Relaxed surfaces of NbSc11Bi8S16Ca12 (P-3m1)

Miller indices refer to the conventional cell with roughly a = 8.0 Å, c = 19.9 Å. A slab's termination, or an adsorbate's site, needn't be the most stable one. Unless it was free, the lattice is the bulk crystal's, which may come from another functional.

A (01-12) slab (16 Bi, 24 Ca, 2 Nb, 32 S and 22 Sc atoms, net moment 2.5 μB), relaxed in RPBE with the first 48 atoms held:
96
Lattice="8.1249 0 0 0 24.7831 0 0 0 24.0842" pbc="T T F"
Sc 2.036 6.401 10.413
Sc 6.088 6.401 10.413
Bi 0 4.195 10.507
Bi 4.062 4.19 10.535
Sc 2.031 1.998 10.598
Sc 6.094 1.998 10.598
S 0 8.242 10.567
S 4.062 8.246 10.561
Ca 2.03 10.318 10.558
Ca 6.095 10.318 10.558
S 0 12.343 10.585
S 4.062 12.342 10.585
Ca 2.031 14.389 10.598
Ca 6.094 14.389 10.598
S 0 16.436 10.61
S 4.062 16.436 10.611
Ca 2.033 18.461 10.637
Ca 6.092 18.461 10.637
S 0 20.532 10.634
S 4.062 20.537 10.629
Bi 0 24.588 10.66
Bi 4.062 24.584 10.689
Sc 2.026 22.378 10.782
Sc 6.099 22.378 10.782
Sc 0 8.359 13.333
Sc 4.062 8.393 13.302
Bi 2.049 6.17 13.406
Bi 6.076 6.17 13.406
Sc 0 3.995 13.494
Nb 4.062 3.995 13.494
S 2.029 10.238 13.46
S 6.096 10.238 13.46
Ca 0 12.314 13.452
Ca 4.062 12.316 13.453
S 2.031 14.34 13.481
S 6.094 14.34 13.481
Ca 0 16.387 13.494
Ca 4.062 16.387 13.494
S 2.031 18.434 13.506
S 6.094 18.434 13.506
Ca 0 20.46 13.535
Ca 4.062 20.458 13.535
S 2.029 22.536 13.527
S 6.096 22.536 13.527
Bi 2.049 1.821 13.582
Bi 6.076 1.821 13.582
Sc 0 24.415 13.654
Sc 4.062 24.381 13.686
Bi 1.978 2.092 7.286
Bi 6.146 2.092 7.286
Bi 1.984 22.573 7.443
Bi 6.141 22.573 7.443
S 2.031 10.345 7.644
S 6.094 10.345 7.644
Sc 4.062 4.321 7.733
Sc 0 4.388 7.709
S 2.037 6.226 7.669
S 6.088 6.226 7.669
S 2.031 14.457 7.679
S 6.094 14.457 7.679
Ca 0 8.331 7.773
Ca 4.062 8.327 7.765
Ca 0 12.392 7.775
Ca 4.062 12.391 7.777
Ca 0 16.482 7.823
Ca 4.062 16.486 7.823
S 2.034 18.613 7.796
S 6.091 18.613 7.796
Sc 4.062 24.729 7.806
Nb 0 24.735 7.902
Sc 0 20.449 8.088
Sc 4.062 20.515 8.079
Sc 2.027 10.326 16.013
Sc 6.098 10.326 16.013
Sc 2.043 6.016 16.279
Sc 6.082 6.016 16.279
S 0 12.185 16.293
S 4.062 12.183 16.296
Ca 2.032 14.304 16.268
Ca 6.093 14.304 16.268
Ca 2.032 18.384 16.315
Ca 6.093 18.384 16.315
Ca 2.03 22.434 16.315
Ca 6.095 22.434 16.315
Sc 2.026 1.608 16.382
Sc 6.099 1.608 16.382
S 0 16.325 16.414
S 4.062 16.324 16.411
S 0 20.428 16.443
S 0 24.529 16.409
S 4.062 24.528 16.408
S 4.062 20.425 16.453
Bi 0 8.244 16.62
Bi 4.062 8.248 16.599
Bi 4.062 3.825 16.724
Bi 0 3.831 16.79

A (01-12) slab (16 Bi, 24 Ca, 2 Nb, 32 S and 22 Sc atoms, net moment 1 μB), relaxed in RPBE with the first 48 atoms held:
96
Lattice="8.1249 0 0 0 24.7831 0 0 0 24.0842" pbc="T T F"
Bi 0 3.831 6.044
Bi 4.062 3.825 6.11
Bi 0 8.244 6.214
Bi 4.062 8.248 6.235
S 0 16.325 6.42
S 4.062 16.324 6.423
S 0 20.428 6.391
S 4.062 20.425 6.381
S 0 24.529 6.425
S 4.062 24.528 6.427
Sc 2.026 1.608 6.453
Sc 6.099 1.608 6.453
S 0 12.185 6.541
S 4.062 12.183 6.539
Ca 2.032 18.384 6.519
Ca 6.093 18.384 6.519
Ca 2.03 22.434 6.519
Ca 6.095 22.434 6.519
Sc 2.043 6.016 6.555
Sc 6.082 6.016 6.555
Ca 2.032 14.304 6.566
Ca 6.093 14.304 6.566
Sc 2.027 10.326 6.821
Sc 6.098 10.326 6.821
Sc 4.062 24.381 9.148
Sc 0 24.415 9.18
Bi 2.049 1.821 9.252
Bi 6.076 1.821 9.252
Sc 0 3.995 9.34
Nb 4.062 3.995 9.34
Ca 0 16.387 9.34
Ca 4.062 16.387 9.34
S 2.031 18.434 9.328
S 6.094 18.434 9.328
Ca 0 20.46 9.299
Ca 4.062 20.458 9.299
S 2.029 22.536 9.307
S 6.096 22.536 9.307
Bi 2.049 6.17 9.429
Bi 6.076 6.17 9.429
S 2.029 10.238 9.374
S 6.096 10.238 9.374
Ca 0 12.314 9.382
Ca 4.062 12.316 9.382
S 2.031 14.34 9.353
S 6.094 14.34 9.353
Sc 0 8.359 9.501
Sc 4.062 8.393 9.532
Bi 0 24.593 12.057
Bi 4.062 24.574 12.103
Bi 0 4.145 12.214
Bi 4.062 4.148 12.2
S 0 8.237 12.242
S 4.062 8.237 12.242
S 0 16.441 12.209
S 4.062 16.437 12.211
Ca 2.039 18.484 12.201
Ca 6.086 18.484 12.201
S 0 20.571 12.199
S 4.062 20.57 12.187
Ca 2.031 10.292 12.297
Ca 6.094 10.292 12.297
S 0 12.337 12.255
S 4.062 12.338 12.255
Ca 2.03 14.383 12.272
Ca 6.094 14.383 12.272
Sc 2.036 1.955 12.416
Sc 6.089 1.955 12.416
Sc 2.026 6.394 12.396
Sc 6.099 6.394 12.396
Sc 2.022 22.406 12.375
Sc 6.103 22.406 12.375
Sc 0 20.461 14.766
Sc 4.062 20.488 14.765
Nb 0 24.578 14.832
Sc 4.062 4.238 15.009
Sc 0 4.354 15.024
Ca 0 8.289 15.044
Ca 4.062 8.281 15.047
Ca 0 16.478 15.004
Ca 4.062 16.479 15.007
S 2.033 18.595 15.039
S 6.091 18.595 15.039
Sc 4.062 24.709 15.001
S 2.038 6.175 15.117
S 6.087 6.175 15.117
Ca 0 12.367 15.066
Ca 4.062 12.367 15.065
S 2.031 10.309 15.194
S 6.093 10.309 15.194
S 2.031 14.439 15.165
S 6.094 14.439 15.165
Bi 2.003 22.544 15.537
Bi 6.122 22.544 15.537
Bi 1.94 2.028 15.572
Bi 6.185 2.028 15.572

A (01-12) slab with H added as an adsorbate (16 Bi, 24 Ca, 1 H, 2 Nb, 32 S and 22 Sc atoms, net moment 1.3 μB), relaxed in RPBE with the first 48 atoms held:
97
Lattice="8.1249 0 0 0 24.7831 0 0 0 24.0842" pbc="T T F"
Bi 0 3.831 6.044
Bi 4.062 3.825 6.11
Bi 0 8.244 6.214
Bi 4.062 8.248 6.235
S 0 16.325 6.42
S 4.062 16.324 6.423
S 0 20.428 6.391
S 4.062 20.425 6.381
S 0 24.529 6.425
S 4.062 24.528 6.427
Sc 2.026 1.608 6.453
Sc 6.099 1.608 6.453
S 0 12.185 6.541
S 4.062 12.183 6.539
Ca 2.032 18.384 6.519
Ca 6.093 18.384 6.519
Ca 2.03 22.434 6.519
Ca 6.095 22.434 6.519
Sc 2.043 6.016 6.555
Sc 6.082 6.016 6.555
Ca 2.032 14.304 6.566
Ca 6.093 14.304 6.566
Sc 2.027 10.326 6.821
Sc 6.098 10.326 6.821
Sc 4.062 24.381 9.148
Sc 0 24.415 9.18
Bi 2.049 1.821 9.252
Bi 6.076 1.821 9.252
Sc 0 3.995 9.34
Nb 4.062 3.995 9.34
Ca 0 16.387 9.34
Ca 4.062 16.387 9.34
S 2.031 18.434 9.328
S 6.094 18.434 9.328
Ca 0 20.46 9.299
Ca 4.062 20.458 9.299
S 2.029 22.536 9.307
S 6.096 22.536 9.307
Bi 2.049 6.17 9.429
Bi 6.076 6.17 9.429
S 2.029 10.238 9.374
S 6.096 10.238 9.374
Ca 0 12.314 9.382
Ca 4.062 12.316 9.382
S 2.031 14.34 9.353
S 6.094 14.34 9.353
Sc 0 8.359 9.501
Sc 4.062 8.393 9.532
Bi 4.056 24.57 12.115
Bi 8.123 24.577 12.066
Bi 4.061 4.116 12.2
Bi 8.123 4.134 12.22
S 0 8.224 12.243
S 4.063 8.226 12.242
S 0 16.436 12.208
S 4.063 16.433 12.21
Ca 2.038 18.478 12.202
Ca 6.087 18.478 12.203
S 4.061 20.57 12.196
S 8.124 20.571 12.207
Ca 2.031 10.284 12.297
Ca 6.095 10.284 12.297
S 0.001 12.331 12.255
S 4.063 12.331 12.255
Ca 2.031 14.376 12.271
Ca 6.094 14.376 12.271
Sc 6.109 1.923 12.442
Sc 2.034 6.375 12.396
Sc 6.091 6.376 12.396
Sc 2.004 22.416 12.378
Sc 6.116 22.418 12.375
Sc 2.009 1.926 12.455
Sc 0.003 20.449 14.777
Sc 4.064 20.47 14.771
Sc 4.066 4.222 15.011
Sc 0.007 4.322 15.035
Ca 0.001 8.277 15.045
Ca 4.064 8.269 15.05
Ca 0 16.467 15.006
Ca 4.064 16.467 15.008
S 2.033 18.581 15.038
S 6.091 18.581 15.038
Nb 8.116 24.593 14.979
Sc 4.056 24.694 15.018
S 2.036 6.168 15.11
S 6.092 6.167 15.109
Ca 0.001 12.357 15.067
Ca 4.064 12.357 15.065
S 2.033 10.3 15.192
S 6.095 10.3 15.192
S 2.032 14.43 15.164
S 6.095 14.429 15.164
Bi 2.013 22.514 15.545
Bi 6.11 22.514 15.544
Bi 1.967 2.038 15.603
Bi 6.163 2.035 15.593
H 0.004 24.533 16.768

A (01-12) slab with H added as an adsorbate (16 Bi, 24 Ca, 1 H, 2 Nb, 32 S and 22 Sc atoms, net moment 1.1 μB), relaxed in RPBE with the first 48 atoms held:
97
Lattice="8.1249 0 0 0 24.7831 0 0 0 24.0842" pbc="T T F"
Bi 0 3.831 6.044
Bi 4.062 3.825 6.11
Bi 0 8.244 6.214
Bi 4.062 8.248 6.235
S 0 16.325 6.42
S 4.062 16.324 6.423
S 0 20.428 6.391
S 4.062 20.425 6.381
S 0 24.529 6.425
S 4.062 24.528 6.427
Sc 2.026 1.608 6.453
Sc 6.099 1.608 6.453
S 0 12.185 6.541
S 4.062 12.183 6.539
Ca 2.032 18.384 6.519
Ca 6.093 18.384 6.519
Ca 2.03 22.434 6.519
Ca 6.095 22.434 6.519
Sc 2.043 6.016 6.555
Sc 6.082 6.016 6.555
Ca 2.032 14.304 6.566
Ca 6.093 14.304 6.566
Sc 2.027 10.326 6.821
Sc 6.098 10.326 6.821
Sc 4.062 24.381 9.148
Sc 0 24.415 9.18
Bi 2.049 1.821 9.252
Bi 6.076 1.821 9.252
Sc 0 3.995 9.34
Nb 4.062 3.995 9.34
Ca 0 16.387 9.34
Ca 4.062 16.387 9.34
S 2.031 18.434 9.328
S 6.094 18.434 9.328
Ca 0 20.46 9.299
Ca 4.062 20.458 9.299
S 2.029 22.536 9.307
S 6.096 22.536 9.307
Bi 2.049 6.17 9.429
Bi 6.076 6.17 9.429
S 2.029 10.238 9.374
S 6.096 10.238 9.374
Ca 0 12.314 9.382
Ca 4.062 12.316 9.382
S 2.031 14.34 9.353
S 6.094 14.34 9.353
Sc 0 8.359 9.501
Sc 4.062 8.393 9.532
Bi 0 24.59 12.059
Bi 4.062 24.577 12.112
Bi 4.062 4.135 12.17
S 4.062 8.248 12.208
S 0 16.436 12.211
S 4.062 16.433 12.213
Ca 2.039 18.479 12.203
Ca 6.086 18.479 12.203
S 0 20.571 12.195
S 4.062 20.567 12.183
Bi 0 4.145 12.336
S 0 8.217 12.283
Ca 2.012 10.283 12.327
Ca 6.113 10.283 12.327
S 0 12.332 12.262
S 4.062 12.324 12.263
Ca 2.032 14.375 12.279
Ca 6.093 14.375 12.279
Sc 2.026 1.959 12.402
Sc 6.099 1.959 12.402
Sc 2.01 6.374 12.378
Sc 6.115 6.374 12.378
Sc 2.021 22.408 12.354
Sc 6.104 22.408 12.354
Sc 0 20.48 14.762
Sc 4.062 20.476 14.759
Nb 0 24.549 14.835
Sc 4.062 4.227 14.964
S 2.229 6.18 14.961
S 5.896 6.18 14.961
Ca 4.062 8.327 15.036
Ca 0 16.473 15.009
Ca 4.062 16.473 15.012
S 2.032 18.6 15.038
S 6.093 18.6 15.038
Sc 4.062 24.776 15.013
Ca 0 12.343 15.086
Ca 4.062 12.351 15.082
S 2.017 10.295 15.213
S 6.108 10.295 15.213
S 2.032 14.436 15.168
S 6.093 14.436 15.168
Sc 0 4.677 15.306
Ca 0 8.118 15.276
Bi 2.026 22.555 15.522
Bi 6.099 22.555 15.522
Bi 1.883 2.059 15.554
Bi 6.242 2.059 15.554
H 0 6.158 16.591
